Relaxed structures: Cmcm ScSi(010) on P63/mmc Hf(0001)

7 cells of ScSi(010) on 12 of Hf(0001), with [10-2] along [5-4-10]; the film is strained by +2.2% and +0.8% in the plane and −0.3% along its normal. The learned potential PET-MAD placed the film on the substrate, for up to three pairs of terminations. DFT then relaxed up to 6 Å on each side of the interface, with the rest of the substrate held and the rest of the film rigid, and the same atoms of each slab alone.

The interface (60 Hf, 42 Sc and 42 Si atoms), relaxed in r2SCAN+rVV10:
144
Lattice="-1.5914 8.269 0 -12.7309 0 0 0 0 38.4" pbc="T T F"
Hf -11.143 0.919 6.882
Hf -7.96 0.919 6.882
Hf -4.778 0.919 6.882
Hf -1.595 0.919 6.882
Hf -12.734 3.675 6.882
Hf -9.552 3.675 6.882
Hf -6.369 3.675 6.882
Hf -3.186 3.675 6.882
Hf -11.143 6.431 6.882
Hf -7.96 6.431 6.882
Hf -4.778 6.431 6.882
Hf -1.595 6.431 6.882
Hf -12.731 1.836 9.303
Hf -9.549 1.836 9.303
Hf -6.366 1.836 9.303
Hf -3.183 1.836 9.303
Hf -11.14 4.593 9.303
Hf -7.957 4.593 9.303
Hf -4.775 4.593 9.303
Hf -1.592 4.593 9.303
Hf -12.732 7.349 9.303
Hf -9.549 7.349 9.303
Hf -6.366 7.349 9.303
Hf -3.183 7.349 9.303
Hf -11.139 0.919 11.866
Hf -7.957 0.919 11.866
Hf -4.774 0.919 11.866
Hf -1.591 0.919 11.866
Hf -12.731 3.675 11.866
Hf -9.548 3.675 11.866
Hf -6.365 3.675 11.866
Hf -3.183 3.675 11.866
Hf -11.139 6.431 11.866
Hf -7.957 6.431 11.866
Hf -4.774 6.431 11.866
Hf -1.591 6.431 11.866
Hf -12.725 1.804 14.377
Hf -9.582 1.814 14.398
Hf -6.417 1.839 14.392
Hf -3.151 1.87 14.35
Hf -11.101 4.627 14.35
Hf -7.965 4.586 14.392
Hf -4.807 4.56 14.404
Hf -1.642 4.619 14.376
Hf -12.763 7.313 14.42
Hf -6.346 7.347 14.353
Hf -3.21 7.35 14.414
Hf -9.564 7.375 14.361
Hf -4.697 0.935 16.732
Hf -12.679 3.722 16.701
Hf -1.596 1.008 16.846
Hf -9.58 3.667 16.834
Hf -7.936 6.518 16.758
Hf -11.307 0.812 16.904
Hf -7.985 0.86 16.915
Hf -6.541 3.592 16.919
Hf -3.122 3.63 16.899
Hf -4.9 6.348 16.875
Hf -11.013 6.389 16.87
Hf -1.732 6.363 16.94
Sc -5.989 0.581 19.313
Sc -9.844 1.706 19.311
Sc -0.979 2.978 19.302
Sc -4.854 4.08 19.334
Sc -8.7 5.28 19.308
Sc -12.61 6.478 19.348
Sc -3.697 7.595 19.313
Si -3.439 1.758 19.373
Si -11.192 4.147 19.395
Si -12.376 0.566 19.535
Si -6.217 6.468 19.514
Si -10.065 7.647 19.522
Si -7.354 2.908 19.56
Si -2.344 5.282 19.595
Si -11.765 2.343 21.25
Si -5.618 8.236 21.244
Si -7.907 1.151 21.284
Si -2.911 3.496 21.27
Si -6.769 4.698 21.276
Si -10.635 5.866 21.252
Si -1.772 7.074 21.3
Sc -1.529 1.162 21.833
Sc -9.277 3.517 21.84
Sc -8.117 7.058 21.84
Sc -5.4 2.322 21.853
Sc -13.127 4.691 21.851
Sc -4.278 5.874 21.863
Sc -12.003 8.247 21.862
Sc -7.903 1.169 24.028
Sc -11.768 2.35 24.028
Sc -2.901 3.531 24.028
Sc -6.766 4.712 24.028
Sc -10.631 5.894 24.028
Sc -1.765 7.075 24.028
Sc -5.629 8.256 24.028
Si -1.536 1.169 24.595
Si -5.401 2.35 24.595
Si -9.266 3.531 24.595
Si -13.131 4.713 24.595
Si -4.265 5.894 24.595
Si -8.129 7.075 24.595
Si -11.994 8.257 24.595
Si -5.97 0.578 26.187
Si -9.835 1.759 26.187
Si -0.969 2.94 26.187
Si -4.833 4.122 26.187
Si -8.698 5.303 26.187
Si -12.563 6.484 26.187
Si -3.696 7.666 26.187
Sc -12.335 0.578 26.754
Sc -3.469 1.759 26.754
Sc -7.334 2.94 26.754
Sc -11.199 4.122 26.754
Sc -2.333 5.303 26.754
Sc -6.197 6.484 26.754
Sc -10.062 7.665 26.754
Sc -5.971 0.577 28.919
Sc -9.836 1.758 28.919
Sc -0.97 2.939 28.919
Sc -4.835 4.12 28.919
Sc -8.7 5.302 28.919
Sc -12.564 6.483 28.919
Sc -3.698 7.664 28.919
Si -12.338 0.579 29.503
Si -3.471 1.76 29.503
Si -7.336 2.941 29.503
Si -11.201 4.123 29.503
Si -2.335 5.304 29.503
Si -6.199 6.485 29.503
Si -10.064 7.666 29.503
Si -7.904 1.17 31.087
Si -11.769 2.351 31.087
Si -2.903 3.533 31.087
Si -6.767 4.714 31.087
Si -10.632 5.895 31.087
Si -1.766 7.076 31.087
Si -5.631 8.258 31.087
Sc -1.539 1.171 31.518
Sc -5.404 2.352 31.518
Sc -9.268 3.533 31.518
Sc -13.133 4.715 31.518
Sc -4.267 5.896 31.518
Sc -8.132 7.077 31.518
Sc -11.997 8.258 31.518

The strained slab of Cmcm ScSi(010) alone (42 Sc and 42 Si atoms), relaxed in r2SCAN+rVV10:
84
Lattice="-1.5914 8.269 0 -12.7309 0 0 0 0 25.6" pbc="T T F"
Sc -6.003 0.556 6.645
Sc -9.868 1.738 6.645
Sc -1.002 2.919 6.645
Sc -4.867 4.1 6.645
Sc -8.731 5.281 6.645
Sc -12.596 6.463 6.645
Sc -3.73 7.644 6.645
Si -12.369 0.556 7.022
Si -3.502 1.738 7.022
Si -7.367 2.919 7.022
Si -11.232 4.1 7.022
Si -2.366 5.281 7.022
Si -6.231 6.463 7.022
Si -10.095 7.644 7.022
Si -7.936 1.147 8.684
Si -11.8 2.328 8.684
Si -2.934 3.509 8.684
Si -6.799 4.691 8.684
Si -10.664 5.872 8.684
Si -1.797 7.053 8.684
Si -5.662 8.234 8.684
Sc -1.57 1.147 9.24
Sc -5.435 2.328 9.24
Sc -9.3 3.509 9.24
Sc -13.164 4.691 9.24
Sc -4.298 5.872 9.24
Sc -8.163 7.053 9.24
Sc -12.028 8.235 9.24
Sc -7.936 1.146 11.437
Sc -11.8 2.327 11.437
Sc -2.934 3.509 11.437
Sc -6.799 4.69 11.437
Sc -10.664 5.871 11.437
Sc -1.798 7.052 11.437
Sc -5.662 8.234 11.437
Si -1.569 1.147 12.004
Si -5.434 2.328 12.004
Si -9.299 3.509 12.004
Si -13.164 4.69 12.004
Si -4.298 5.872 12.004
Si -8.162 7.053 12.004
Si -12.027 8.234 12.004
Si -6.003 0.555 13.596
Si -9.868 1.737 13.596
Si -1.002 2.918 13.596
Si -4.866 4.099 13.596
Si -8.731 5.28 13.596
Si -12.596 6.462 13.596
Si -3.729 7.643 13.596
Sc -12.368 0.555 14.163
Sc -3.502 1.736 14.163
Sc -7.367 2.918 14.163
Sc -11.232 4.099 14.163
Sc -2.365 5.28 14.163
Sc -6.23 6.462 14.163
Sc -10.095 7.643 14.163
Sc -6.004 0.554 16.328
Sc -9.869 1.736 16.328
Sc -1.003 2.917 16.328
Sc -4.868 4.098 16.328
Sc -8.732 5.279 16.328
Sc -12.597 6.461 16.328
Sc -3.731 7.642 16.328
Si -12.37 0.556 16.912
Si -3.504 1.738 16.912
Si -7.369 2.919 16.912
Si -11.234 4.1 16.912
Si -2.368 5.281 16.912
Si -6.232 6.463 16.912
Si -10.097 7.644 16.912
Si -7.937 1.147 18.497
Si -11.802 2.329 18.497
Si -2.936 3.51 18.497
Si -6.8 4.691 18.497
Si -10.665 5.872 18.497
Si -1.799 7.054 18.497
Si -5.664 8.235 18.497
Sc -1.572 1.148 18.927
Sc -5.437 2.329 18.927
Sc -9.302 3.511 18.927
Sc -13.166 4.692 18.927
Sc -4.3 5.873 18.927
Sc -8.165 7.055 18.927
Sc -12.03 8.236 18.927
